Relaxed structures from a DFT study of gaseous Cu(acac)(C2H4); name: (acetylacetonato)(ethylene)copper

They can include metastable forms and fragments. An ion may have rearranged or come apart. Learned potentials proposed many of the starting structures.

The neutral form of Cu(acac)(C2H4) (7 C, 1 Cu, 11 H and 2 O atoms, singlet), relaxed in ωB97X-D3(BJ):
21
pbc="F F F"
Cu -1.015 0.277 -1.067
C -0.479 -1.501 2.712
C -0.18 -0.771 1.42
O -1.172 -0.634 0.639
C 1.133 -0.313 1.188
C 1.581 0.38 0.044
C 3.034 0.796 -0.033
O 0.875 0.704 -0.961
H 0.402 -1.602 3.359
H -0.875 -2.5 2.474
H -1.271 -0.959 3.253
H 1.872 -0.515 1.964
H 3.086 1.889 -0.154
H 3.611 0.498 0.853
H 3.485 0.348 -0.932
C -2.775 0.314 -2.023
C -1.807 0.954 -2.778
H -3.048 -0.728 -2.218
H -3.464 0.881 -1.388
H -1.288 0.435 -3.591
H -1.705 2.044 -2.762

The cation of Cu(acac)(C2H4) (7 C, 1 Cu, 11 H and 2 O atoms, charge +1, doublet), relaxed in ωB97X-D3(BJ):
21
pbc="F F F"
Cu -1.088 0.296 -1.143
C -0.423 -1.618 2.712
C -0.183 -0.853 1.446
O -1.094 -0.683 0.629
C 1.172 -0.32 1.227
C 1.627 0.455 0.06
C 3.059 0.895 0.046
O 0.87 0.738 -0.875
H 0.259 -2.484 2.76
H -1.464 -1.96 2.757
H -0.199 -0.98 3.583
H 1.914 -0.52 2.006
H 3.273 1.459 -0.87
H 3.267 1.521 0.929
H 3.721 0.016 0.108
C -2.877 0.319 -2.151
C -1.933 1.002 -2.876
H -3.102 -0.733 -2.36
H -3.573 0.845 -1.488
H -1.377 0.515 -3.685
H -1.849 2.093 -2.813
